Relaxed surfaces of In6IrO12 (R-3)

Miller indices refer to the conventional cell with roughly a = 9.6 Å, c = 9.1 Å. A slab's termination, or an adsorbate's site, needn't be the most stable one. Unless it was free, the lattice is the bulk crystal's, which may come from another functional.

A (0001) slab with NH3 added as an adsorbate (H3In36Ir6NO72), relaxed in r2SCAN with the first 38 atoms held:
118
Lattice="9.476 0 0 0 16.4129 0 0 0 22.3922" pbc="T T F"
O 8.972 3.89 6.032
O 1.614 5.825 6.033
O 8.355 6.691 6.032
O 4.234 12.097 6.032
O 6.352 14.032 6.033
O 3.616 14.897 6.032
O 5.879 1.174 6.324
O 2.812 2.524 6.325
O 5.514 4.504 6.324
O 1.141 9.381 6.323
O 7.551 10.73 6.325
O 0.776 12.711 6.324
In 3.924 0.663 6.837
In 6.933 3.067 6.837
In 3.348 4.471 6.837
In 8.663 8.869 6.837
In 2.195 11.273 6.837
In 8.086 12.678 6.836
Ir 9.473 5.469 6.914
Ir 4.734 13.675 6.915
In 0.909 2.188 7.169
In 6.175 6.321 7.168
In 2.383 7.9 7.168
In 5.647 10.394 7.169
In 1.438 14.527 7.168
In 7.121 16.106 7.168
O 1.9 0.156 7.364
O 8.385 1.568 7.364
O 3.919 6.478 7.363
O 6.638 8.362 7.364
O 3.647 9.775 7.364
O 8.657 14.684 7.363
O 1.177 4.232 8.022
O 7.81 5.065 8.022
O 0.477 7.114 8.02
O 5.915 12.438 8.022
O 3.072 13.272 8.022
O 5.215 15.32 8.02
O 3.878 1.36 8.92
O 6.353 2.712 8.911
O 3.927 4.155 8.927
O 8.632 9.547 8.912
O 1.622 10.905 8.909
O 8.697 12.359 8.906
O 0.819 1.829 9.367
O 5.915 6.579 9.357
O 2.743 8.002 9.36
O 5.551 10.032 9.361
O 1.164 14.79 9.356
O 7.479 16.206 9.352
In 8.147 1.721 9.728
In 3.909 6.206 9.728
In 6.882 8.486 9.734
In 3.414 9.927 9.739
In 8.64 14.407 9.726
In 2.132 0.283 9.752
Ir 9.474 10.939 9.944
Ir 4.73 2.736 9.96
In 2.578 13.396 10.15
In 1.343 3.737 10.178
In 7.339 5.181 10.151
In 0.826 7.471 10.153
In 6.052 11.954 10.156
In 5.565 15.669 10.152
O 8.673 3.637 10.543
O 1.992 5.672 10.54
O 8.3 7.093 10.535
O 3.912 11.858 10.533
O 6.734 13.871 10.522
O 3.55 15.305 10.512
O 5.526 1.311 10.97
O 3.135 2.768 11.041
O 5.587 4.136 10.98
O 0.784 9.517 10.979
O 7.853 10.978 10.981
O 0.845 12.32 10.982
O 8.266 1.205 11.845
O 4.265 6.607 11.848
O 1.639 0.392 11.91
O 6.406 8.634 11.868
O 3.559 9.462 11.878
O 9.011 14.739 11.858
O 7.606 5.311 12.535
O 0.821 7.21 12.53
O 5.818 12.109 12.529
O 2.813 13.542 12.535
O 5.529 15.382 12.468
O 1.109 3.892 12.579
In 8.574 3.255 12.722
In 2.37 5.806 12.715
In 8.038 7.363 12.724
In 3.817 11.508 12.721
In 7.084 13.985 12.722
In 3.31 15.576 12.693
In 6.145 0.974 13.032
In 5.591 4.828 13.044
Ir 4.746 8.22 12.972
Ir 9.433 16.383 12.973
In 1.389 9.216 13.052
In 7.275 10.61 13.054
In 0.793 13.016 13.051
In 2.594 2.468 13.196
O 4.002 0.941 13.573
O 6.663 2.937 13.565
O 3.649 4.393 13.596
O 8.7 9.177 13.574
O 1.921 11.162 13.575
O 8.321 12.495 13.574
O 5.882 6.999 13.846
O 7.78 15.986 13.823
O 0.328 1.544 13.887
O 3.132 7.858 13.862
O 5.248 9.787 13.873
O 1.042 15.182 13.908
N 2.402 2.522 15.495
H 3.077 1.845 15.83
H 1.474 2.23 15.775
H 2.629 3.431 15.878
